Relaxed structures from a DFT study of these cases:
- atomic O on the Cu(100) surface; 1.7 O atoms/nm²
- subsurface interstitial O under the Cu(100) surface; 1.7 O atoms/nm²
- inward diffusion of O at the Cu(100) surface; 1.7 O atoms/nm²
- outward diffusion of O at the Cu(100) surface; 1.7 O atoms/nm²
- the transition state for diffusion of O into the Cu(100) surface; 1.7 O atoms/nm²

They can include metastable forms, forms that only their symmetry keeps from distorting, and reference structures, such as a clean host or a free molecule. Many lattices were held, and may come from another functional. Learned potentials proposed many of the starting structures, and made any amorphous part.

A slab (63 Cu and 1 O atoms), relaxed in rev-vdW-DF2 with the first 18 atoms held:
64
Lattice="7.6515 0 0 0 7.6515 0 0 0 24.3" pbc="T T F"
Cu 1.275 1.275 5.5
Cu 3.826 1.275 5.5
Cu 6.376 1.275 5.5
Cu 1.275 3.826 5.5
Cu 3.826 3.826 5.5
Cu 6.376 3.826 5.5
Cu 1.275 6.376 5.5
Cu 3.826 6.376 5.5
Cu 6.376 6.376 5.5
Cu 0 0 7.303
Cu 2.55 0 7.303
Cu 5.101 0 7.303
Cu 0 2.55 7.303
Cu 2.55 2.55 7.303
Cu 5.101 2.55 7.303
Cu 0 5.101 7.303
Cu 2.55 5.101 7.303
Cu 5.101 5.101 7.303
Cu 1.275 1.277 9.109
Cu 3.824 1.277 9.111
Cu 6.376 1.277 9.11
Cu 1.276 3.826 9.114
Cu 3.824 3.826 9.111
Cu 6.377 3.826 9.11
Cu 1.275 6.374 9.109
Cu 3.824 6.375 9.111
Cu 6.376 6.375 9.11
Cu 0.001 0 10.914
Cu 2.547 0 10.915
Cu 5.101 0 10.919
Cu 0.004 2.554 10.922
Cu 2.545 2.555 10.922
Cu 5.1 2.552 10.915
Cu 0.004 5.097 10.922
Cu 2.545 5.097 10.922
Cu 5.1 5.1 10.915
Cu 1.274 1.274 12.73
Cu 3.816 1.283 12.717
Cu 6.382 1.283 12.717
Cu 3.826 3.826 12.729
Cu 6.372 3.826 12.729
Cu 1.274 6.379 12.73
Cu 3.816 6.369 12.717
Cu 6.382 6.369 12.717
Cu 1.274 3.826 12.762
Cu 2.561 0.001 14.538
Cu 5.099 0 14.459
Cu 7.634 0 14.539
Cu 5.099 2.535 14.537
Cu 5.099 5.117 14.537
Cu 2.561 2.538 14.553
Cu 7.635 2.537 14.553
Cu 2.561 5.115 14.553
Cu 7.635 5.115 14.553
Cu 1.272 1.28 16.278
Cu 1.273 3.827 16.293
Cu 3.819 3.826 16.276
Cu 6.375 3.826 16.277
Cu 1.272 6.373 16.278
Cu 3.801 1.297 16.363
Cu 6.393 1.296 16.364
Cu 3.801 6.355 16.363
Cu 6.393 6.355 16.364
O 5.096 0 17.141

A slab (63 Cu and 1 O atoms), relaxed in rev-vdW-DF2 with the first 18 atoms held:
64
Lattice="7.6515 0 0 0 7.6515 0 0 0 24.3" pbc="T T F"
Cu 1.275 1.275 5.5
Cu 3.826 1.275 5.5
Cu 6.376 1.275 5.5
Cu 1.275 3.826 5.5
Cu 3.826 3.826 5.5
Cu 6.376 3.826 5.5
Cu 1.275 6.376 5.5
Cu 3.826 6.376 5.5
Cu 6.376 6.376 5.5
Cu 0 0 7.303
Cu 2.55 0 7.303
Cu 5.101 0 7.303
Cu 0 2.55 7.303
Cu 2.55 2.55 7.303
Cu 5.101 2.55 7.303
Cu 0 5.101 7.303
Cu 2.55 5.101 7.303
Cu 5.101 5.101 7.303
Cu 1.262 1.289 9.11
Cu 3.839 1.288 9.111
Cu 6.375 1.274 9.119
Cu 1.277 3.826 9.12
Cu 3.823 3.826 9.119
Cu 6.375 3.826 9.115
Cu 1.262 6.363 9.11
Cu 3.839 6.363 9.111
Cu 6.375 6.378 9.119
Cu 2.548 0 10.79
Cu 5.115 0 10.948
Cu 7.634 0 10.948
Cu 2.549 2.565 10.948
Cu 5.113 2.563 10.936
Cu 7.637 2.563 10.936
Cu 2.549 5.087 10.948
Cu 5.113 5.089 10.936
Cu 7.637 5.089 10.936
O 2.55 0 12.795
Cu 6.374 1.281 12.801
Cu 1.15 1.398 12.806
Cu 3.949 1.398 12.806
Cu 1.269 3.826 12.8
Cu 3.83 3.826 12.8
Cu 6.374 3.826 12.803
Cu 1.15 6.254 12.806
Cu 3.948 6.254 12.806
Cu 6.374 6.371 12.801
Cu 5.118 0 14.657
Cu 7.628 0 14.658
Cu 2.548 2.569 14.657
Cu 5.113 2.564 14.667
Cu 7.635 2.564 14.667
Cu 2.548 5.084 14.656
Cu 5.113 5.089 14.667
Cu 7.635 5.089 14.667
Cu 2.546 0.001 14.813
Cu 1.247 1.3 16.429
Cu 3.848 1.3 16.428
Cu 6.373 1.278 16.43
Cu 1.272 3.826 16.428
Cu 3.826 3.826 16.428
Cu 6.374 3.826 16.434
Cu 1.247 6.353 16.429
Cu 3.848 6.353 16.428
Cu 6.373 6.374 16.43

A slab (63 Cu and 1 O atoms), relaxed in rev-vdW-DF2 with the first 18 atoms held:
64
Lattice="7.6515 0 0 0 7.6515 0 0 0 24.3" pbc="T T F"
Cu 1.275 1.275 5.5
Cu 3.826 1.275 5.5
Cu 6.376 1.275 5.5
Cu 1.275 3.826 5.5
Cu 3.826 3.826 5.5
Cu 6.376 3.826 5.5
Cu 1.275 6.376 5.5
Cu 3.826 6.376 5.5
Cu 6.376 6.376 5.5
Cu 0 0 7.303
Cu 2.55 0 7.303
Cu 5.101 0 7.303
Cu 0 2.55 7.303
Cu 2.55 2.55 7.303
Cu 5.101 2.55 7.303
Cu 0 5.101 7.303
Cu 2.55 5.101 7.303
Cu 5.101 5.101 7.303
Cu 1.287 1.276 9.1
Cu 3.813 1.276 9.1
Cu 6.376 1.276 9.101
Cu 1.285 3.828 9.113
Cu 3.815 3.828 9.113
Cu 6.376 3.827 9.121
Cu 1.285 6.376 9.114
Cu 3.816 6.376 9.114
Cu 6.376 6.377 9.121
Cu 0.037 0.024 10.895
Cu 2.55 0.007 10.949
Cu 5.064 0.025 10.893
Cu 0.038 2.53 10.892
Cu 2.55 2.548 10.948
Cu 5.063 2.53 10.891
Cu 0.028 5.104 10.913
Cu 5.075 5.104 10.913
Cu 2.55 5.104 10.966
Cu 6.375 3.625 12.58
Cu 6.374 6.578 12.587
Cu 1.275 1.28 12.788
Cu 3.83 1.279 12.787
Cu 6.378 1.277 12.776
Cu 1.296 3.819 12.793
Cu 3.808 3.817 12.792
Cu 1.295 6.391 12.795
Cu 3.808 6.391 12.792
O 6.389 5.098 13.717
Cu 0.019 0.02 14.637
Cu 2.552 0 14.632
Cu 5.088 0.017 14.636
Cu 0.021 2.548 14.636
Cu 5.088 2.546 14.636
Cu 2.553 2.56 14.632
Cu 2.56 5.106 14.676
Cu 0.188 5.114 14.901
Cu 4.934 5.11 14.899
Cu 1.29 1.285 16.417
Cu 3.808 1.281 16.417
Cu 6.375 1.285 16.375
Cu 1.322 3.77 16.506
Cu 3.798 3.765 16.503
Cu 6.387 3.785 16.488
Cu 3.794 6.449 16.504
Cu 6.383 6.436 16.489
Cu 1.32 6.453 16.508

A slab (63 Cu and 1 O atoms), relaxed in rev-vdW-DF2 with the first 18 atoms held:
64
Lattice="7.6515 0 0 0 7.6515 0 0 0 24.3" pbc="T T F"
Cu 1.275 1.275 5.5
Cu 3.826 1.275 5.5
Cu 6.376 1.275 5.5
Cu 1.275 3.826 5.5
Cu 3.826 3.826 5.5
Cu 6.376 3.826 5.5
Cu 1.275 6.376 5.5
Cu 3.826 6.376 5.5
Cu 6.376 6.376 5.5
Cu 0 0 7.303
Cu 2.55 0 7.303
Cu 5.101 0 7.303
Cu 0 2.55 7.303
Cu 2.55 2.55 7.303
Cu 5.101 2.55 7.303
Cu 0 5.101 7.303
Cu 2.55 5.101 7.303
Cu 5.101 5.101 7.303
Cu 1.275 1.275 9.111
Cu 3.823 1.275 9.108
Cu 6.377 1.275 9.108
Cu 1.275 3.824 9.108
Cu 3.824 3.824 9.108
Cu 6.377 3.824 9.109
Cu 1.275 6.377 9.108
Cu 3.824 6.377 9.108
Cu 6.377 6.377 9.109
Cu 0.003 0.004 10.919
Cu 2.544 0.003 10.918
Cu 5.1 0 10.91
Cu 0.003 2.545 10.918
Cu 2.544 2.545 10.917
Cu 5.1 2.547 10.909
Cu 0.001 5.101 10.911
Cu 2.548 5.101 10.909
Cu 5.101 5.1 10.913
Cu 3.825 1.274 12.72
Cu 6.37 1.273 12.721
Cu 1.273 3.827 12.721
Cu 3.817 3.816 12.708
Cu 6.38 3.816 12.708
Cu 1.273 6.371 12.722
Cu 3.817 6.38 12.708
Cu 6.381 6.38 12.709
Cu 1.271 1.274 12.754
Cu 5.101 5.098 14.447
Cu 2.557 2.56 14.537
Cu 5.096 2.561 14.525
Cu 7.631 2.56 14.539
Cu 2.564 5.098 14.525
Cu 7.636 5.098 14.527
Cu 2.557 7.635 14.537
Cu 5.096 7.633 14.525
Cu 7.631 7.634 14.54
Cu 1.266 1.272 16.276
Cu 3.811 1.272 16.261
Cu 6.37 1.271 16.261
Cu 1.273 3.818 16.262
Cu 3.8 3.798 16.349
Cu 1.273 6.377 16.262
Cu 3.8 6.396 16.349
Cu 6.396 3.8 16.353
Cu 6.397 6.393 16.353
O 5.096 5.096 17.119

A slab (63 Cu and 1 O atoms), relaxed in rev-vdW-DF2 with the first 18 atoms held:
64
Lattice="7.6515 0 0 0 7.6515 0 0 0 24.3" pbc="T T F"
Cu 1.275 1.275 5.5
Cu 3.826 1.275 5.5
Cu 6.376 1.275 5.5
Cu 1.275 3.826 5.5
Cu 3.826 3.826 5.5
Cu 6.376 3.826 5.5
Cu 1.275 6.376 5.5
Cu 3.826 6.376 5.5
Cu 6.376 6.376 5.5
Cu 0 0 7.303
Cu 2.55 0 7.303
Cu 5.101 0 7.303
Cu 0 2.55 7.303
Cu 2.55 2.55 7.303
Cu 5.101 2.55 7.303
Cu 0 5.101 7.303
Cu 2.55 5.101 7.303
Cu 5.101 5.101 7.303
Cu 1.275 1.274 9.107
Cu 3.824 1.275 9.109
Cu 6.377 1.275 9.109
Cu 1.276 3.828 9.108
Cu 3.824 3.827 9.109
Cu 6.377 3.828 9.109
Cu 1.276 6.377 9.111
Cu 3.824 6.377 9.108
Cu 6.378 6.377 9.108
Cu 5.102 -0.001 10.91
Cu 0.001 2.551 10.91
Cu 2.547 2.551 10.909
Cu 5.1 2.551 10.914
Cu 0.005 5.107 10.918
Cu 2.546 5.107 10.917
Cu 5.102 5.105 10.908
Cu 0.005 7.648 10.919
Cu 2.546 7.648 10.918
Cu 1.275 1.281 12.722
Cu 3.816 1.271 12.708
Cu 6.382 1.271 12.707
Cu 1.275 3.826 12.721
Cu 3.817 3.836 12.707
Cu 6.382 3.837 12.707
Cu 3.829 6.378 12.722
Cu 6.373 6.378 12.721
Cu 1.276 6.379 12.755
Cu 5.1 2.553 14.444
Cu 2.563 0.018 14.541
Cu 5.102 0.019 14.524
Cu 7.637 0.019 14.538
Cu 2.562 2.555 14.525
Cu 7.633 2.555 14.526
Cu 2.563 5.093 14.54
Cu 5.101 5.088 14.526
Cu 7.638 5.092 14.539
Cu 1.274 1.275 16.26
Cu 3.807 1.262 16.342
Cu 1.272 3.837 16.262
Cu 3.797 3.851 16.35
Cu 1.276 6.381 16.274
Cu 3.827 6.384 16.26
Cu 6.384 6.379 16.261
Cu 6.397 1.254 16.35
Cu 6.395 3.852 16.351
O 5.103 2.558 17.119

A slab (63 Cu and 1 O atoms), relaxed in rev-vdW-DF2 with the first 18 atoms held:
64
Lattice="7.6515 0 0 0 7.6515 0 0 0 24.3" pbc="T T F"
Cu 1.275 1.275 5.5
Cu 3.826 1.275 5.5
Cu 6.376 1.275 5.5
Cu 1.275 3.826 5.5
Cu 3.826 3.826 5.5
Cu 6.376 3.826 5.5
Cu 1.275 6.376 5.5
Cu 3.826 6.376 5.5
Cu 6.376 6.376 5.5
Cu 0 0 7.303
Cu 2.55 0 7.303
Cu 5.101 0 7.303
Cu 0 2.55 7.303
Cu 2.55 2.55 7.303
Cu 5.101 2.55 7.303
Cu 0 5.101 7.303
Cu 2.55 5.101 7.303
Cu 5.101 5.101 7.303
Cu 1.275 1.276 9.112
Cu 3.826 1.276 9.122
Cu 6.376 1.276 9.112
Cu 1.276 3.826 9.112
Cu 3.826 3.826 9.112
Cu 6.376 3.826 9.112
Cu 1.276 6.377 9.112
Cu 3.826 6.377 9.111
Cu 6.376 6.377 9.112
Cu 0 0.003 10.928
Cu 0 2.552 10.929
Cu 2.539 2.563 10.929
Cu 5.114 2.564 10.928
Cu 0.001 5.104 10.926
Cu 2.551 5.103 10.928
Cu 5.102 5.103 10.927
Cu 2.539 7.641 10.928
Cu 5.113 7.641 10.928
Cu 3.825 1.279 12.629
Cu 1.263 3.844 12.75
Cu 1.263 6.365 12.749
Cu 6.391 6.366 12.75
Cu 1.257 1.278 12.755
Cu 6.395 1.279 12.755
Cu 3.828 3.849 12.755
Cu 6.391 3.844 12.751
Cu 3.827 6.36 12.755
O 3.826 1.277 14.649
Cu 0.002 2.559 14.618
Cu 2.437 2.669 14.6
Cu 5.218 2.668 14.602
Cu 0.002 5.105 14.617
Cu 2.547 5.103 14.618
Cu 5.108 5.104 14.619
Cu 2.437 7.537 14.6
Cu 5.218 7.538 14.602
Cu 0.001 7.65 14.618
Cu 1.271 1.279 16.421
Cu 6.39 1.28 16.422
Cu 1.264 3.845 16.425
Cu 3.828 3.837 16.423
Cu 6.392 3.846 16.425
Cu 1.263 6.365 16.425
Cu 3.827 6.366 16.424
Cu 6.392 6.366 16.426
Cu 3.835 1.275 16.734
